Relaxed structures: Pm-3m SrTiO3(110) on Amm2 BaTiO3(010)

1 cell of SrTiO3(110) on 1 of BaTiO3(010), with [001] along [100]; the film is strained by +3.0% and +1.8% in the plane and −1.3% along its normal. The learned potential PET-MAD placed the film on the substrate, for up to three pairs of terminations. DFT then relaxed up to 6 Å on each side of the interface, with the rest of the substrate held and the rest of the film rigid, and the same atoms of each slab alone.

The interface (7 Ba, 42 O, 7 Sr and 14 Ti atoms), relaxed in r2SCAN+rVV10:
70
Lattice="3.9716 0 0 0 5.6833 0 0 0 51.84" pbc="T T F"
O 1.984 1.417 6.75
Ba 0.003 0.006 7.809
O 3.967 3.015 7.907
Ti 1.995 2.628 7.992
O 1.982 4.432 9.293
O 1.986 1.513 9.413
O 3.968 0.065 10.742
Ti 1.992 5.599 10.739
Ba 0.003 2.854 10.792
O 1.986 1.513 12.203
O 1.986 4.354 12.156
Ba 0 0.007 13.596
Ti 1.986 2.783 13.596
O 0 2.919 13.596
O 1.986 1.513 14.99
O 1.986 4.354 15.037
O 0 0.078 16.431
Ba 0 2.849 16.431
Ti 1.986 5.625 16.431
O 1.986 4.354 17.825
O 1.986 1.513 17.871
Ba 0 0.007 19.265
Ti 1.986 2.783 19.265
O 0 2.919 19.265
O 1.991 1.522 20.656
O 1.992 4.364 20.705
O 0.029 0.079 22.097
Ba 3.958 2.852 22.101
Ti 1.938 5.629 22.099
O 1.999 1.523 23.541
O 1.997 4.359 23.488
Ba 3.954 0.012 24.917
Ti 1.931 2.797 24.948
O 0.035 2.911 24.972
O 2.008 1.523 26.331
O 2.009 4.331 26.347
O 0.042 0.071 27.75
Sr 3.928 2.812 27.693
Ti 1.924 5.641 27.723
O 2.022 1.502 29.059
O 2.02 4.332 29.074
Ti 1.922 2.823 30.428
O 0.039 2.893 30.43
Sr 3.937 5.663 30.44
O 2.005 1.471 31.794
O 2.005 4.318 31.782
O 0.005 0.012 33.148
Ti 1.99 0.012 33.148
Sr 0.005 2.854 33.148
O 1.99 1.433 34.51
O 1.99 4.274 34.51
Sr 0.005 0.012 35.872
O 0.005 2.854 35.872
Ti 1.99 2.854 35.872
O 1.99 1.433 37.234
O 1.99 4.274 37.234
O 0.005 0.012 38.596
Ti 1.99 0.012 38.596
Sr 0.005 2.854 38.596
O 1.99 1.433 39.958
O 1.99 4.274 39.958
Ti 2.001 2.783 41.325
O 0.002 2.87 41.316
Sr 0.009 5.644 41.293
O 1.993 4.474 42.519
O 1.99 1.674 42.828
Sr 0.007 2.757 44.03
O 0.005 0.159 44.133
Ti 1.997 5.395 44.061
O 1.991 3.998 45.092

The strained slab of Pm-3m SrTiO3(110) alone (21 O, 7 Sr and 7 Ti atoms), relaxed in r2SCAN+rVV10:
35
Lattice="3.9716 0 0 0 5.6833 0 0 0 32" pbc="T T F"
O 1.99 4.096 6.8
O 0.007 0.214 7.79
Sr 0 2.847 7.821
Ti 1.988 5.481 7.848
O 1.995 1.757 8.994
O 1.995 4.544 9.389
Ti 1.946 2.822 10.528
O 0.022 2.921 10.539
Sr 3.966 0.003 10.588
O 1.995 1.419 11.827
O 1.998 4.274 11.972
O 0.005 0.014 13.265
Ti 1.99 0.014 13.265
Sr 0.005 2.856 13.265
O 1.99 1.435 14.627
O 1.99 4.277 14.627
Sr 0.005 0.014 15.989
O 0.005 2.856 15.989
Ti 1.99 2.856 15.989
O 1.99 1.435 17.352
O 1.99 4.277 17.352
O 0.005 0.014 18.713
Ti 1.99 0.014 18.713
Sr 0.005 2.856 18.713
O 1.99 1.435 20.076
O 1.99 4.277 20.076
Ti 2.001 2.785 21.443
O 0.002 2.872 21.434
Sr 0.009 5.646 21.41
O 1.993 4.476 22.637
O 1.99 1.676 22.945
Sr 0.007 2.759 24.148
Ti 1.997 5.397 24.179
O 0.005 0.161 24.25
O 1.991 4 25.209
